Relaxed crystal structures

Sr2Pr2NiCrO8 (Amm2), relaxed in r2SCAN+U:
{"group": "Amm2", "cell": {"a": 5.412, "b": 5.384, "c": 12.543}, "sites": [["Sr", "2a", 0, 0, 0], ["Sr", "2b", 0.5, 0, 0.21], ["Pr", "2a", 0, 0, 0.7171], ["Pr", "2b", 0.5, 0, 0.4931], ["Ni", "2a", 0, 0, 0.3541], ["Cr", "2b", 0.5, 0, 0.8569], ["O", "2a", 0, 0, 0.1898], ["O", "2a", 0, 0, 0.5315], ["O", "2b", 0.5, 0, 0.014], ["O", "2b", 0.5, 0, 0.6848], ["O", "8f", 0.2592, 0.2432, 0.8556]]}

Bi2NiCrO6 (R3), relaxed in r2SCAN+U:
{"group": "R3", "cell": {"a": 5.514, "c": 13.632}, "sites": [["Bi", "3a", 0, 0, 0], ["Bi", "3a", 0, 0, 0.4979], ["Ni", "3a", 0, 0, 0.2223], ["Cr", "3a", 0, 0, 0.7188], ["O", "9b", 0.4316, 0.0279, 0.9604], ["O", "9b", 0.9948, 0.574, 0.4568]]}

Bi2Ni6O11 (P-1), relaxed in r2SCAN+U:
{"group": "P-1", "cell": {"a": 5.346, "b": 5.106, "c": 8.025, "alpha": 91.82, "beta": 83.59, "gamma": 100.36}, "sites": [["Ni", "2i", 0.8171, 0.1534, 0.2155], ["Ni", "2i", 0.0839, 0.6869, 0.1363], ["Ni", "2i", 0.3687, 0.2435, 0.0316], ["Bi", "2i", 0.2862, 0.117, 0.4086], ["O", "1a", 0, 0, 0], ["O", "2i", 0.2606, 0.5539, 0.9254], ["O", "2i", 0.5591, 0.0517, 0.8219], ["O", "2i", 0.1696, 0.3659, 0.2461], ["O", "2i", 0.9324, 0.8586, 0.3505], ["O", "2i", 0.6598, 0.247, 0.4555]]}

BiNiReO6 (P21), relaxed in r2SCAN+U:
{"group": "P2_1", "cell": {"a": 5.634, "b": 5.564, "c": 8.944, "beta": 72.66}, "sites": [["Ni", "2a", 0.0217, 0, 0.9656], ["Bi", "2a", 0.451, 0.9745, 0.1337], ["Re", "2a", 0.8628, 0.2548, 0.3764], ["O", "2a", 0.2515, 0.2456, 0.0134], ["O", "2a", 0.7379, 0.2419, 0.0001], ["O", "2a", 0.8487, 0.0112, 0.2563], ["O", "2a", 0.8386, 0.5104, 0.2698], ["O", "2a", 0.1494, 0.2498, 0.4094], ["O", "2a", 0.6305, 0.2486, 0.5508]]}

BiNiReO6 (P21), relaxed in r2SCAN:
{"group": "P2_1", "cell": {"a": 5.64, "b": 5.552, "c": 8.889, "beta": 72.52}, "sites": [["Ni", "2a", 0.0196, 0, 0.9699], ["Bi", "2a", 0.4503, 0.9732, 0.1349], ["Re", "2a", 0.8633, 0.2565, 0.3736], ["O", "2a", 0.2511, 0.2456, 0.014], ["O", "2a", 0.7381, 0.2418, 0.0001], ["O", "2a", 0.8544, 0.0108, 0.2523], ["O", "2a", 0.8397, 0.5114, 0.265], ["O", "2a", 0.1473, 0.2547, 0.41], ["O", "2a", 0.6272, 0.2502, 0.5476]]}

BiNiReO6 (P-1), relaxed in r2SCAN+U:
{"group": "P-1", "cell": {"a": 5.549, "b": 5.47, "c": 9.186, "alpha": 90.65, "beta": 96.64, "gamma": 95.43}, "sites": [["Ni", "2i", -0.0006, 0.2487, 0.05], ["Bi", "2i", 0.5348, 0.7563, 0.1307], ["Re", "2i", 0.2204, 0.181, 0.3829], ["O", "2i", 0.264, 0.0166, 0.029], ["O", "2i", 0.2531, 0.516, 1.002], ["O", "2i", 0.9576, 0.2118, 0.26], ["O", "2i", 0.3232, -0.1042, 0.3586], ["O", "2i", 0.4428, 0.3974, 0.3384], ["O", "2i", 0.1599, 0.2231, 0.5602]]}

BiNiReO6 (Cc), relaxed in r2SCAN+U:
{"group": "Cc", "cell": {"a": 5.5, "b": 17.69, "c": 5.597, "beta": 95.7}, "sites": [["Bi", "4a", 0, 0.0658, 0], ["Ni", "4a", 0.0027, 0.4774, 0.9697], ["Re", "4a", 0.4172, 0.1854, 0.6946], ["O", "4a", -0.0002, 0.3643, 0.9452], ["O", "4a", 0.0284, 0.224, 0.1916], ["O", "4a", 0.0425, 0.3631, 0.4475], ["O", "4a", 0.104, 0.1854, 0.6968], ["O", "4a", 0.2482, 0.0116, 0.7092], ["O", "4a", 0.2635, 0.4973, 0.7466]]}

BiNiReO6 (P312), relaxed in r2SCAN+U:
{"group": "P312", "cell": {"a": 5.181, "c": 4.882}, "sites": [["Bi", "1a", 0, 0, 0], ["Ni", "1d", "1/3", "2/3", 0.5], ["Re", "1f", "2/3", "1/3", 0.5], ["O", "6l", 0.3804, 0.0232, 0.2822]]}

BiNiReO6 (Pna21), relaxed in r2SCAN+U:
{"group": "Pna2_1", "cell": {"a": 11.111, "b": 5.258, "c": 7.454}, "sites": [["Bi", "4a", 0.0341, 0.5554, 0.265], ["Re", "4a", 0.147, 0.0554, 1.0134], ["Ni", "4a", 0.1329, 0.0473, 0.5167], ["O", "4a", 0.9844, 0.242, 0.051], ["O", "4a", 0.9685, 0.2274, 0.4744], ["O", "4a", 0.2149, 0.3512, 0.0725], ["O", "4a", 0.2257, 0.3734, 0.453], ["O", "4a", 0.141, 0.9528, 0.249], ["O", "4a", 0.8794, -0.1701, 0.2734]]}
